Relaxed structures from a DFT study of interstitial H near the interface of nitrided SiO2 on the polar faces of 4H-SiC

They can include metastable forms and reference structures, such as a clean host or a free molecule. Learned potentials proposed many of the starting structures, and made any amorphous part.

A periodic cell (C166H7N26O124Si244, net moment 1 μB), relaxed in HSE06:
567
Lattice="10.6704 11.089 0 -11.524 11.089 0 -0.4669 -0.38 26.8402" pbc="T T T"
C -3.533 11.788 0.561
C 7.564 11.788 0.56
C 3.29 7.291 0.705
C 0.206 7.943 0.694
C -9.491 13.148 0.731
C 1.606 13.149 0.73
C 2.863 18.38 0.707
C -0.22 19.032 0.695
C -0.966 2.938 0.82
C -4.759 6.516 0.767
C -1.392 14.026 0.82
C -5.186 17.605 0.765
C 1.216 5.057 0.884
N -2.722 8.785 0.912
N 8.376 8.785 0.911
N -5.69 9.565 0.895
N 5.408 9.565 0.893
N -0.551 10.968 0.92
N 10.546 10.968 0.921
N 4.582 12.465 0.949
C 0.79 16.147 0.885
N -1.849 5.822 1.031
N -8.645 10.248 0.965
N 2.452 10.248 0.963
N -6.515 12.464 0.95
N -4.426 14.695 0.995
N 6.67 14.696 0.995
N -7.328 15.371 0.997
N 3.769 15.372 0.998
N -2.274 16.911 1.031
Si -6.069 7.853 1.306
Si 5.028 7.853 1.304
Si 1.993 8.548 1.348
Si -1.05 9.286 1.315
Si -3.992 10.006 1.277
Si 7.105 10.006 1.275
Si -1.792 12.221 1.328
Si 9.305 12.221 1.328
Si 1.566 19.637 1.35
Si -1.476 20.375 1.315
Si 0.767 3.331 1.444
Si 2.947 5.515 1.442
Si -3.05 7.075 1.423
Si -6.957 10.757 1.387
Si 4.141 10.757 1.385
Si -9.945 11.412 1.379
Si 1.152 11.412 1.377
Si -4.84 12.99 1.371
Si 6.257 12.99 1.37
Si -7.762 13.676 1.385
Si 3.336 13.677 1.384
Si 0.341 14.42 1.444
Si 2.521 16.605 1.445
Si -3.476 18.164 1.422
Si -2.321 4.135 1.453
Si -0.16 6.248 1.485
Si -2.747 15.223 1.454
Si -5.68 15.865 1.455
Si 5.417 15.866 1.456
Si -0.586 17.337 1.486
C -6.104 7.773 3.217
C 4.994 7.772 3.214
C 1.992 8.496 3.242
C -0.971 9.237 3.224
C -3.968 10.029 3.202
C 7.13 10.029 3.199
C -1.839 12.221 3.229
C 9.258 12.221 3.229
C 1.565 19.585 3.244
C -1.397 20.326 3.225
C 0.747 3.332 3.308
C -2.265 4.087 3.317
C 2.883 5.563 3.308
C -0.12 6.286 3.333
C -3.119 7.056 3.295
C -6.955 10.732 3.269
C 4.143 10.733 3.267
C -9.945 11.467 3.266
C 1.152 11.467 3.263
C -4.812 12.944 3.259
C 6.285 12.944 3.258
C -7.81 13.679 3.276
C 3.287 13.68 3.276
C 0.321 14.421 3.309
C -2.692 15.175 3.317
C -5.667 15.916 3.318
C 5.43 15.917 3.319
C 2.456 16.653 3.31
C -0.546 17.376 3.334
C -3.545 18.145 3.293
Si 0.3 1.604 3.898
Si 2.455 3.829 3.925
Si -0.549 4.56 3.935
Si -3.54 5.328 3.935
Si 4.583 6.062 3.916
Si 1.591 6.785 3.918
Si -1.408 7.538 3.917
Si -4.399 8.298 3.874
Si 6.7 8.298 3.871
Si -7.388 9.005 3.878
Si 3.709 9.005 3.875
Si 0.721 9.739 3.883
Si -2.259 10.486 3.858
Si 8.839 10.486 3.858
Si -5.247 11.228 3.893
Si 5.851 11.229 3.89
Si -8.237 11.958 3.906
Si 2.86 11.959 3.903
Si -0.126 12.693 3.897
Si -3.116 13.44 3.903
Si 7.981 13.441 3.903
Si -6.096 14.177 3.911
Si 5.001 14.178 3.911
Si 2.028 14.918 3.926
Si -0.976 15.649 3.935
Si -3.967 16.417 3.935
Si 4.157 17.152 3.919
Si 1.164 17.875 3.921
Si -1.835 18.627 3.917
Si 0.295 20.827 3.886
C 0.3 1.607 5.787
C 2.448 3.834 5.806
C -0.548 4.568 5.811
C -3.54 5.324 5.813
C 4.58 6.061 5.799
C 1.587 6.788 5.803
C -1.41 7.537 5.801
C -4.403 8.282 5.78
C 6.697 8.283 5.775
C -7.387 9.003 5.783
C 3.71 9.003 5.779
C 0.725 9.737 5.777
C -2.262 10.479 5.762
C 8.836 10.479 5.762
C -5.248 11.226 5.791
C 5.851 11.227 5.787
C -8.234 11.962 5.797
C 2.862 11.963 5.793
C -0.127 12.695 5.787
C -3.112 13.439 5.793
C 7.985 13.439 5.793
C -6.091 14.181 5.798
C 5.006 14.182 5.798
C 2.021 14.923 5.806
C -0.975 15.657 5.812
C -3.967 16.413 5.813
C 4.154 17.152 5.803
C 1.161 17.88 5.808
C -1.836 18.626 5.801
C 0.3 20.824 5.781
Si 0.737 3.334 6.414
Si -2.264 4.083 6.411
Si 2.877 5.563 6.421
Si -0.128 6.303 6.414
Si -3.119 7.05 6.424
Si -6.103 7.784 6.423
Si 4.997 7.781 6.414
Si 2.004 8.511 6.418
Si -0.98 9.258 6.415
Si -3.969 9.998 6.411
Si 7.129 9.998 6.411
Si -6.956 10.728 6.418
Si 4.142 10.731 6.409
Si -9.943 11.458 6.403
Si 1.155 11.458 6.403
Si -1.834 12.197 6.399
Si 9.263 12.197 6.398
Si -4.817 12.948 6.421
Si 6.281 12.948 6.421
Si -7.796 13.689 6.416
Si 3.301 13.689 6.416
Si 0.31 14.423 6.414
Si -2.691 15.172 6.411
Si -5.672 15.912 6.426
Si 5.425 15.912 6.427
Si 2.45 16.652 6.42
Si -0.555 17.393 6.415
Si -3.545 18.139 6.423
Si 1.581 19.602 6.427
Si -1.406 20.347 6.416
C -1.407 1.103 8.276
C 0.737 3.337 8.294
C -2.27 4.089 8.282
C -5.249 4.822 8.314
C 2.879 5.564 8.298
C -0.135 6.307 8.29
C -3.116 7.045 8.315
C -6.105 7.778 8.313
C 5.007 7.766 8.296
C -9.091 8.512 8.324
C 1.986 8.506 8.306
C -0.981 9.261 8.309
C -3.971 9.995 8.304
C 7.127 9.994 8.304
C -6.958 10.727 8.313
C 4.144 10.743 8.297
C -9.94 11.453 8.282
C 1.159 11.452 8.282
C -1.834 12.192 8.276
C -4.817 12.95 8.31
C 6.281 12.953 8.31
C -7.79 13.693 8.293
C 3.306 13.695 8.294
C 0.31 14.425 8.294
C -2.696 15.178 8.282
C -5.675 15.908 8.314
C 2.452 16.652 8.297
C -0.559 17.398 8.29
C -3.54 18.134 8.315
C -1.404 20.349 8.308
Si -1.004 2.837 8.865
Si -3.965 3.593 8.936
Si 1.166 5.097 8.889
Si -1.83 5.804 8.933
Si -4.825 6.547 8.945
Si 0.286 8.02 8.95
Si -2.686 8.773 8.94
Si -5.677 9.495 8.947
Si 5.41 9.492 8.943
Si -11.64 10.984 8.935
Si -0.541 10.984 8.935
Si -3.537 11.718 8.934
Si 7.56 11.717 8.934
Si -6.527 12.455 8.939
Si 4.572 12.46 8.937
Si -9.488 13.167 8.886
Si 1.609 13.165 8.887
Si -1.431 13.926 8.865
Si -4.392 14.68 8.936
Si -7.38 15.417 8.949
Si 3.717 15.417 8.949
Si 0.738 16.185 8.889
Si -2.254 16.893 8.933
Si -5.248 17.632 8.943
Si -3.112 19.862 8.939
Si -7.809 7.28 8.957
Si 3.291 7.293 8.954
Si -8.667 10.235 8.955
Si 2.44 10.225 8.952
Si -0.135 19.111 8.952
H 3.706 8.994 9.774
C -1.012 2.835 10.713
C -9.478 13.156 10.746
C 1.619 13.157 10.747
C -1.439 13.924 10.713
C 0.739 16.198 10.749
C -3.958 3.599 10.829
C 1.165 5.108 10.75
C -1.825 5.801 10.833
C -4.822 6.545 10.839
C -2.684 8.78 10.832
C -5.684 9.484 10.846
C -11.632 10.993 10.838
C -0.537 10.993 10.839
C -3.536 11.723 10.83
C 7.563 11.724 10.83
C -6.531 12.454 10.833
C 4.566 12.458 10.833
C -4.385 14.686 10.829
C -2.251 16.89 10.833
C -5.247 17.633 10.84
C -3.108 19.869 10.832
C -7.817 7.271 10.862
C 3.278 7.265 10.876
C 0.277 8.017 10.86
C 5.419 9.486 10.858
C -8.674 10.229 10.865
C 2.419 10.233 10.878
C -7.376 15.417 10.857
C 3.72 15.419 10.857
C -0.147 19.107 10.859
Si 0.732 3.334 11.14
Si 0.305 14.425 11.14
Si -1.387 1.145 11.434
Si -2.231 4.064 11.435
Si -3.107 7.049 11.433
Si -1.817 12.234 11.434
Si -4.825 12.962 11.438
Si 6.274 12.964 11.438
Si -2.658 15.153 11.435
Si -3.532 18.138 11.434
Si -5.232 4.823 11.477
Si 2.842 5.531 11.495
Si -0.122 6.276 11.488
Si 4.991 7.746 11.506
Si -6.112 7.752 11.492
Si -9.113 8.495 11.484
Si 1.976 8.493 11.498
Si -0.981 9.282 11.474
Si -3.979 10.001 11.451
Si 7.128 10.004 11.457
Si -6.958 10.726 11.459
Si 4.141 10.735 11.473
Si -9.934 11.485 11.501
Si 1.156 11.492 11.507
Si -7.819 13.688 11.46
Si 3.277 13.692 11.461
Si -5.658 15.91 11.478
Si 2.418 16.631 11.489
Si -0.547 17.366 11.487
Si -1.405 20.371 11.474
C 0.734 3.329 12.863
C 0.306 14.419 12.863
C -1.37 1.173 13.331
C -3.098 7.061 13.296
C -3.99 10.011 13.336
C 7.11 10.012 13.341
C -6.962 10.712 13.349
C -1.798 12.262 13.331
C -4.842 12.975 13.306
C 6.256 12.976 13.307
C -3.525 18.15 13.297
C -2.194 4.051 13.352
C -5.191 4.833 13.391
C 2.823 5.5 13.432
C -0.129 6.252 13.441
C -6.13 7.722 13.412
C 4.969 7.721 13.422
C -9.131 8.485 13.368
C 1.964 8.485 13.377
C -0.987 9.315 13.383
C 4.136 10.715 13.358
C -7.837 13.702 13.368
C 3.26 13.704 13.369
C -2.621 15.14 13.352
C -5.618 15.921 13.393
C 2.396 16.592 13.426
C -0.556 17.342 13.439
C -1.413 20.404 13.382
C -9.933 11.507 13.488
C 1.162 11.51 13.495
Si 0.357 1.841 13.886
Si -2.691 2.36 13.92
Si 2.209 3.734 13.882
Si -0.374 4.382 13.891
Si -3.432 5.334 13.918
Si -7.415 8.983 13.924
Si 3.681 8.984 13.931
Si -2.297 10.557 13.94
Si 8.803 10.558 13.943
Si -5.271 11.252 13.94
Si 5.829 11.254 13.945
Si -0.072 12.933 13.889
Si -3.119 13.449 13.92
Si 1.782 14.827 13.879
Si -0.801 15.473 13.891
Si -3.858 16.423 13.919
Si -1.421 7.585 13.953
Si -4.399 8.266 13.964
Si 6.702 8.266 13.969
Si -8.19 11.979 14
Si 2.906 11.983 14.006
Si -6.104 14.218 13.987
Si 4.994 14.219 13.987
Si -1.846 18.674 13.953
Si -6.546 5.962 14.052
Si 4.551 5.96 14.057
Si 1.564 6.732 14.085
Si -10.38 9.745 14.063
Si 0.714 9.746 14.068
Si 1.138 17.823 14.08
C 0.732 3.298 15.177
C 0.305 14.392 15.177
H -4.383 8.261 15.444
H 6.72 8.264 15.449
O -3.135 5.458 15.53
O -7.614 8.941 15.546
O -3.561 16.548 15.53
O -2.709 2.194 15.559
O 3.48 8.943 15.552
O -2.551 10.743 15.573
O 8.549 10.745 15.576
O -7.885 12.062 15.623
O 3.213 12.066 15.628
O -3.137 13.282 15.558
O 4.549 5.673 15.696
N -1.591 7.781 15.666
N -5.226 11.505 15.682
N 5.873 11.508 15.686
N -6.151 14.195 15.748
N 4.947 14.198 15.748
O 4.122 16.764 15.692
N -2.016 18.871 15.665
N 0.732 9.431 15.812
N 0.309 20.519 15.807
N 1.629 6.8 15.863
N 1.204 17.888 15.858
Si -3.606 11.849 16.184
Si 7.495 11.85 16.186
H 0.715 3.269 16.264
Si -8.969 8.441 16.282
Si 2.124 8.443 16.286
Si -6.47 12.558 16.286
Si 4.63 12.562 16.288
H 0.289 14.364 16.264
Si -2.105 6.325 16.426
Si -2.53 17.414 16.425
O -0.736 5.45 16.696
Si -0.621 8.78 16.694
Si -6.508 15.584 16.733
Si 4.588 15.588 16.731
O -1.16 16.539 16.694
Si -1.042 19.869 16.692
Si 0.608 6.264 17.179
Si 0.185 17.352 17.175
O -4.971 5.18 17.706
O -2.872 6.772 17.746
O 0.026 7.689 17.72
O -5.395 16.266 17.706
O -3.296 17.86 17.746
O -0.396 18.777 17.717
O -8.517 8.441 17.81
O 2.574 8.446 17.814
O -1.318 9.7 17.825
O -3.613 11.961 17.762
O 7.487 11.961 17.765
O -7.594 15.021 17.841
O 3.502 15.023 17.839
O -1.736 20.791 17.823
O -6.623 12.607 17.901
O 4.479 12.612 17.904
Si -4.215 6.349 18.521
Si -4.64 17.436 18.52
O 1.154 5.664 18.607
O 0.729 16.752 18.604
O -5.13 7.673 18.698
O 5.969 7.672 18.696
O 0.277 0.666 18.832
O -0.138 11.748 18.823
Si -7.526 13.673 18.752
Si 3.574 13.678 18.753
O -9.01 13.079 18.956
O 2.092 13.079 18.96
Si -1.079 10.481 19.214
Si -1.508 21.568 19.216
Si -8.634 8.862 19.347
O -5.063 10.336 19.31
O 6.027 10.336 19.307
Si -3.901 11.471 19.263
Si 7.195 11.466 19.263
Si 2.465 8.86 19.354
O -9.031 10.427 19.376
O 2.076 10.427 19.393
Si -9.805 11.836 19.568
Si 1.297 11.836 19.571
Si -5.562 8.84 19.735
Si 5.536 8.837 19.734
O -2.519 10.847 19.773
O 8.57 10.828 19.77
O -3.651 5.806 19.926
O -4.076 16.895 19.926
Si 0.681 6.381 20.026
O -7.152 8.781 19.971
O 3.947 8.77 19.974
Si 0.256 17.47 20.023
O -0.954 6.208 20.123
O 1.428 7.841 20.084
O -4.113 12.813 20.131
O 6.989 12.807 20.134
O -1.379 17.296 20.122
O 1.002 18.931 20.079
O -6.908 13.869 20.223
O 4.193 13.877 20.223
O -0.377 9.832 20.563
O -0.803 20.92 20.564
Si -2.29 5.506 20.748
Si -2.715 16.596 20.748
O -2.171 3.878 20.848
O -2.599 14.968 20.852
O -4.89 8.464 21.145
O 6.215 8.465 21.142
O -10.104 11.969 21.167
O 0.985 11.974 21.167
Si -3.18 2.699 21.331
Si -3.61 13.789 21.331
O 1.19 5.671 21.396
O 0.765 16.763 21.395
Si -6.397 13.696 21.742
Si 4.703 13.699 21.742
Si -10.886 10.695 21.83
Si 0.208 10.697 21.829
O -4.98 14.469 21.885
O 6.121 14.469 21.885
O -2.529 6.104 22.22
O -3.478 10.41 22.158
O 7.62 10.413 22.162
O -6.079 12.163 22.174
O 5.018 12.164 22.172
O -2.954 17.197 22.219
O -2.457 1.833 22.496
Si -4.482 9.204 22.503
Si 6.618 9.205 22.502
O -2.888 12.92 22.494
O -0.567 0.068 22.775
O -9.835 9.933 22.8
O 1.262 9.936 22.797
O -0.997 11.155 22.775
O -7.531 14.205 22.756
O 3.57 14.208 22.757
Si 1.293 5.779 22.999
Si -2.555 11.419 23.002
Si 8.546 11.42 23.004
Si 0.867 16.868 22.999
O -5.758 9.817 23.271
O 5.338 9.817 23.265
O -3.75 8.145 23.43
O 7.346 8.147 23.431
O 1.843 4.367 23.525
Si -3.363 6.595 23.491
O 2.337 6.917 23.46
Si 4.867 11.327 23.548
O 1.417 15.456 23.522
Si -3.788 17.685 23.491
O 1.911 18.006 23.462
Si -6.231 11.327 23.551
O -4.696 5.7 23.688
O -5.121 16.789 23.686
O -0.091 6.107 23.754
O -0.517 17.196 23.754
O -7.79 11.303 23.883
O 3.308 11.304 23.881
Si 3.189 3.662 24.034
Si 2.763 14.753 24.034
Si -9.06 10.365 24.162
Si 2.038 10.366 24.16
O -2.908 11.103 24.567
O 8.195 11.105 24.569
O -6.514 7.318 24.685
O 4.583 7.317 24.683
O 4.197 4.684 24.777
Si -5.806 5.867 24.838
Si 5.292 5.866 24.836
O -2.453 6.533 24.805
Si -8.109 7.526 24.799
Si 2.989 7.526 24.797
O -5.38 11.958 24.796
O 5.72 11.956 24.793
O 3.769 15.775 24.779
O -2.879 17.622 24.804
O -8.541 9.057 24.928
O 2.558 9.057 24.924
Si -0.97 6.046 25.11
O -10.007 11.232 25.133
O 1.091 11.233 25.132
O -8.877 13.634 25.072
O 2.22 13.635 25.07
Si -1.396 17.135 25.11
O -0.046 2.169 25.233
O -0.472 13.258 25.232
O -2.816 2.361 25.368
O -3.242 13.449 25.368
O -1.12 4.47 25.49
Si -3.917 11.951 25.525
Si 7.182 11.952 25.524
O -1.546 15.559 25.49
Si 1.432 1.661 25.693
Si 1.006 12.75 25.692
Si -1.358 2.911 25.845
Si -1.784 13.999 25.844
O 2.545 6.72 26.14
O -0.298 7.138 26.142
O 2.118 17.808 26.143
O -0.724 18.226 26.143
O -4.994 5.877 26.226
O -5.42 16.965 26.225
H 0.787 4.683 26.635
H 0.362 15.773 26.637
